Relaxed structures: Cmcm CaPtO3(010) on Pnma GeSe(100)

3 cells of CaPtO3(010) on 4 of GeSe(100), with [001] along [010]; the film is strained by +2.9% and −3.0% in the plane and +0.0% along its normal. The learned potential PET-MAD placed the film on the substrate, for up to three pairs of terminations. DFT then relaxed up to 6 Å on each side of the interface, with the rest of the substrate held and the rest of the film rigid, and the same atoms of each slab alone.

The interface (30 Ca, 40 Ge, 90 O, 30 Pt and 40 Se atoms), relaxed in r2SCAN+rVV10:
230
Lattice="7.5709 0 0 0 9.1422 0 0 0 67.2" pbc="T T F"
Ge 2.833 2.819 6.671
Ge 6.619 2.819 6.671
Ge 2.833 7.391 6.671
Ge 6.619 7.391 6.671
Se 0.943 4.536 6.883
Se 4.729 4.536 6.883
Se 0.943 9.107 6.883
Se 4.729 9.107 6.883
Se 2.837 2.262 9.144
Se 6.622 2.262 9.144
Se 2.837 6.833 9.144
Se 6.622 6.833 9.144
Ge 0.944 0.552 9.36
Ge 4.729 0.552 9.36
Ge 0.944 5.123 9.36
Ge 4.729 5.123 9.36
Ge 2.839 4.04 12.188
Ge 6.625 4.04 12.188
Ge 2.839 8.611 12.188
Ge 6.625 8.611 12.188
Se 0.946 2.337 12.456
Se 4.732 2.337 12.456
Se 0.946 6.908 12.456
Se 4.732 6.908 12.456
Se 2.839 0.052 14.684
Se 6.625 0.052 14.684
Se 2.839 4.623 14.684
Se 6.625 4.623 14.684
Ge 0.946 1.754 14.952
Ge 4.732 1.754 14.952
Ge 0.946 6.325 14.952
Ge 4.732 6.325 14.952
Ge 2.839 2.817 17.64
Ge 6.625 2.817 17.64
Ge 2.839 7.388 17.64
Ge 6.625 7.388 17.64
Se 0.946 4.519 17.908
Se 4.732 4.519 17.908
Se 0.946 9.091 17.908
Se 4.732 9.091 17.908
Se 2.839 2.234 20.136
Se 6.625 2.234 20.136
Se 2.839 6.805 20.136
Se 6.625 6.805 20.136
Ge 0.946 0.531 20.404
Ge 4.732 0.531 20.404
Ge 0.946 5.103 20.404
Ge 4.732 5.103 20.404
Ge 2.839 4.04 23.092
Ge 6.625 4.04 23.092
Ge 2.839 8.611 23.092
Ge 6.625 8.611 23.092
Se 0.946 2.337 23.36
Se 4.732 2.337 23.36
Se 0.946 6.908 23.36
Se 4.732 6.908 23.36
Se 2.839 0.052 25.588
Se 6.625 0.052 25.588
Se 2.839 4.623 25.588
Se 6.625 4.623 25.588
Ge 0.946 1.754 25.856
Ge 4.732 1.754 25.856
Ge 0.946 6.325 25.856
Ge 4.732 6.325 25.856
Ge 2.866 7.471 28.516
Ge 6.624 7.47 28.634
Ge 2.819 2.925 28.7
Ge 6.66 2.927 28.696
Se 0.938 0.009 28.76
Se 4.737 0.069 28.769
Se 0.932 4.584 28.824
Se 4.753 4.622 29.04
Se 2.89 7.116 31.031
Se 2.835 2.282 31.206
Se 6.637 7.156 31.197
Ge 4.668 0.482 31.281
Ge 0.937 0.656 31.298
Se 6.556 2.219 31.254
Ge 4.744 5.406 31.473
Ge 1.003 5.498 31.564
O 0.971 0.291 33.169
O 0.737 3.384 33.248
O 1.182 6.266 33.352
Pt 0.321 1.811 34.328
Pt 0.483 7.854 34.365
Pt 0.465 4.804 34.492
O 2.031 1.876 35.345
O 2.283 7.938 35.326
O 2.188 4.886 35.417
O 7.286 0.231 35.559
O 7.162 3.311 35.581
O 7.436 6.411 35.71
Ca 2.128 0.314 36.815
Ca 6.187 1.787 36.903
Ca 2.185 3.343 36.915
Ca 6.186 4.871 36.918
Ca 2.156 6.443 36.884
Ca 6.185 7.905 36.895
O 3.852 1.824 37.941
O 3.858 4.881 37.95
O 3.851 7.926 37.953
O 0.697 1.821 38.055
O 0.702 4.863 38.056
O 0.7 7.927 38.059
O 6.046 0.283 38.57
O 6.045 3.335 38.561
O 6.045 6.394 38.571
Pt 0.364 0.299 39.342
Pt 4.149 0.304 39.295
Pt 0.359 3.344 39.341
Pt 4.154 3.352 39.297
Pt 0.363 6.394 39.339
Pt 4.152 6.403 39.298
O 2.252 0.307 40.078
O 2.252 3.355 40.078
O 2.252 6.402 40.078
O 0.015 1.82 40.613
O 4.482 1.832 40.615
O 0.015 4.867 40.613
O 4.482 4.879 40.615
O 0.015 7.915 40.613
O 4.482 7.927 40.615
Ca 6.034 0.301 41.755
Ca 2.25 1.83 41.79
Ca 6.034 3.349 41.755
Ca 2.25 4.877 41.79
Ca 6.034 6.396 41.755
Ca 2.25 7.925 41.79
O 0.7 0.306 42.931
O 3.801 0.298 42.93
O 3.801 3.346 42.93
O 0.7 3.353 42.931
O 0.7 6.401 42.931
O 3.801 6.393 42.93
O 6.037 1.825 43.467
O 6.037 4.872 43.467
O 6.037 7.919 43.467
Pt 0.358 1.825 44.234
Pt 4.143 1.827 44.234
Pt 0.358 4.872 44.234
Pt 4.143 4.874 44.234
Pt 0.358 7.92 44.234
Pt 4.143 7.921 44.234
O 2.252 1.831 45.003
O 2.252 4.878 45.003
O 2.252 7.926 45.003
O 0.015 0.296 45.538
O 4.482 0.308 45.539
O 0.015 3.344 45.538
O 4.482 3.356 45.539
O 0.015 6.391 45.538
O 4.482 6.403 45.539
Ca 2.25 0.306 46.715
Ca 6.034 1.825 46.68
Ca 2.25 3.353 46.715
Ca 6.034 4.872 46.68
Ca 2.25 6.401 46.715
Ca 6.034 7.92 46.68
O 0.7 1.83 47.856
O 3.801 1.822 47.855
O 0.7 4.877 47.856
O 3.801 4.869 47.855
O 0.7 7.925 47.856
O 3.801 7.917 47.855
O 6.037 0.301 48.391
O 6.037 3.348 48.391
O 6.037 6.396 48.391
Pt 0.358 0.301 49.159
Pt 4.143 0.303 49.159
Pt 0.358 3.349 49.159
Pt 4.143 3.35 49.159
Pt 0.358 6.396 49.159
Pt 4.143 6.398 49.159
O 2.252 0.307 49.928
O 2.252 3.355 49.928
O 2.252 6.402 49.928
O 0.015 1.82 50.462
O 4.482 1.832 50.464
O 0.015 4.867 50.462
O 4.482 4.879 50.464
O 0.015 7.915 50.462
O 4.482 7.927 50.464
Ca 6.034 0.301 51.605
Ca 2.25 1.83 51.639
Ca 6.034 3.349 51.605
Ca 2.25 4.877 51.639
Ca 6.034 6.396 51.605
Ca 2.25 7.925 51.639
O 0.7 0.306 52.781
O 3.801 0.298 52.779
O 3.801 3.346 52.779
O 0.7 3.353 52.781
O 0.7 6.401 52.781
O 3.801 6.393 52.779
O 6.037 1.825 53.316
O 6.037 4.872 53.316
O 6.037 7.919 53.316
Pt 4.153 1.824 54.048
Pt 4.153 4.871 54.048
Pt 4.153 7.918 54.048
Pt 0.364 1.828 54.099
Pt 0.364 4.875 54.099
Pt 0.364 7.923 54.099
O 2.261 1.824 54.829
O 2.261 4.872 54.829
O 2.261 7.919 54.829
O 4.501 0.3 55.334
O 4.501 3.348 55.334
O 4.501 6.395 55.334
O 0.071 0.304 55.451
O 0.071 3.352 55.451
O 0.071 6.399 55.451
Ca 2.437 0.301 56.475
Ca 5.92 1.823 56.512
Ca 2.437 3.349 56.475
Ca 5.92 4.87 56.512
Ca 2.437 6.396 56.475
Ca 5.92 7.917 56.512
O 3.62 1.828 57.739
O 3.62 4.875 57.739
O 3.62 7.923 57.739
O 5.939 0.298 58.081
O 5.939 3.345 58.081
O 5.939 6.392 58.081
Pt 4.238 0.306 59.034
Pt 4.238 3.353 59.034
Pt 4.238 6.401 59.034
O 4.414 1.827 60.213
O 4.414 4.874 60.213
O 4.414 7.921 60.213

The strained slab of Cmcm CaPtO3(010) alone (30 Ca, 90 O and 30 Pt atoms), relaxed in r2SCAN+rVV10:
150
Lattice="7.5709 0 0 0 9.1422 0 0 0 40.32" pbc="T T F"
O 0.563 0.401 6.644
O 0.563 3.448 6.644
O 0.563 6.496 6.644
Pt 0.353 1.926 7.83
Pt 0.353 4.973 7.83
Pt 0.353 8.021 7.83
O 2.041 1.921 8.789
O 2.041 4.969 8.789
O 2.041 8.016 8.789
O 7.362 0.401 9.171
O 7.362 3.449 9.171
O 7.362 6.496 9.171
Ca 2.063 0.398 10.31
Ca 2.062 3.446 10.31
Ca 2.062 6.493 10.31
Ca 6.177 1.924 10.354
Ca 6.177 4.972 10.354
Ca 6.177 8.019 10.354
O 3.788 1.929 11.41
O 3.788 4.976 11.41
O 3.788 8.024 11.41
O 0.653 1.922 11.538
O 0.653 4.969 11.538
O 0.653 8.017 11.538
O 5.983 0.401 12.031
O 5.983 3.448 12.031
O 5.983 6.495 12.031
Pt 0.302 0.398 12.809
Pt 4.09 0.406 12.755
Pt 0.302 3.445 12.809
Pt 4.09 3.453 12.755
Pt 0.302 6.493 12.809
Pt 4.09 6.5 12.755
O 2.189 0.407 13.542
O 2.189 3.454 13.542
O 2.189 6.502 13.542
O 4.419 1.931 14.078
O 7.523 1.919 14.076
O 4.419 4.979 14.078
O 7.523 4.967 14.076
O 4.419 8.026 14.078
O 7.523 8.014 14.076
Ca 5.971 0.401 15.219
Ca 5.971 3.448 15.219
Ca 5.971 6.496 15.219
Ca 2.188 1.929 15.253
Ca 2.188 4.977 15.253
Ca 2.188 8.024 15.253
O 0.637 0.405 16.395
O 3.739 0.397 16.393
O 3.739 3.445 16.393
O 0.637 3.453 16.395
O 0.637 6.5 16.395
O 3.739 6.492 16.393
O 5.974 1.924 16.93
O 5.974 4.971 16.93
O 5.974 8.019 16.93
Pt 0.296 1.925 17.698
Pt 4.08 1.926 17.698
Pt 0.296 4.972 17.698
Pt 4.08 4.973 17.698
Pt 0.296 8.019 17.698
Pt 4.08 8.021 17.698
O 2.189 1.93 18.466
O 2.189 4.978 18.466
O 2.189 8.025 18.466
O 4.419 0.407 19.003
O 7.523 0.396 19.001
O 7.523 3.443 19.001
O 4.419 3.455 19.003
O 4.419 6.502 19.003
O 7.523 6.491 19.001
Ca 5.971 1.925 20.144
Ca 5.971 4.972 20.144
Ca 5.971 8.019 20.144
Ca 2.188 0.406 20.178
Ca 2.188 3.453 20.178
Ca 2.188 6.5 20.178
O 0.637 1.929 21.32
O 3.739 1.921 21.318
O 0.637 4.977 21.32
O 3.739 4.969 21.318
O 0.637 8.024 21.32
O 3.739 8.016 21.318
O 5.974 0.4 21.855
O 5.974 3.448 21.855
O 5.974 6.495 21.855
Pt 0.296 0.401 22.622
Pt 4.08 0.402 22.623
Pt 0.296 3.448 22.622
Pt 4.08 3.45 22.623
Pt 0.296 6.496 22.622
Pt 4.08 6.497 22.623
O 2.189 0.407 23.391
O 2.189 3.454 23.391
O 2.189 6.502 23.391
O 4.419 1.931 23.927
O 7.523 1.919 23.926
O 4.419 4.979 23.927
O 7.523 4.967 23.926
O 4.419 8.026 23.927
O 7.523 8.014 23.926
Ca 5.971 0.401 25.068
Ca 2.188 1.929 25.103
Ca 5.971 3.448 25.068
Ca 2.188 4.977 25.103
Ca 5.971 6.496 25.068
Ca 2.188 8.024 25.103
O 0.637 0.405 26.244
O 3.739 0.397 26.243
O 3.739 3.445 26.243
O 0.637 3.453 26.244
O 0.637 6.5 26.244
O 3.739 6.492 26.243
O 5.974 1.924 26.779
O 5.974 4.971 26.779
O 5.974 8.019 26.779
Pt 4.09 1.923 27.512
Pt 4.09 4.97 27.512
Pt 4.09 8.018 27.512
Pt 0.301 1.927 27.562
Pt 0.301 4.975 27.562
Pt 0.301 8.022 27.562
O 2.199 1.923 28.293
O 2.199 4.971 28.293
O 2.199 8.018 28.293
O 4.438 0.4 28.798
O 4.438 3.447 28.798
O 4.438 6.495 28.798
O 0.008 0.404 28.915
O 0.008 3.451 28.915
O 0.008 6.498 28.915
Ca 2.374 0.401 29.938
Ca 2.374 3.448 29.938
Ca 2.374 6.495 29.938
Ca 5.857 1.922 29.975
Ca 5.857 4.969 29.975
Ca 5.857 8.017 29.975
O 3.558 1.927 31.202
O 3.558 4.975 31.202
O 3.558 8.022 31.202
O 5.877 0.397 31.545
O 5.877 3.444 31.545
O 5.877 6.492 31.545
Pt 4.175 0.405 32.497
Pt 4.175 3.453 32.497
Pt 4.175 6.5 32.497
O 4.351 1.926 33.677
O 4.351 4.973 33.677
O 4.351 8.021 33.677
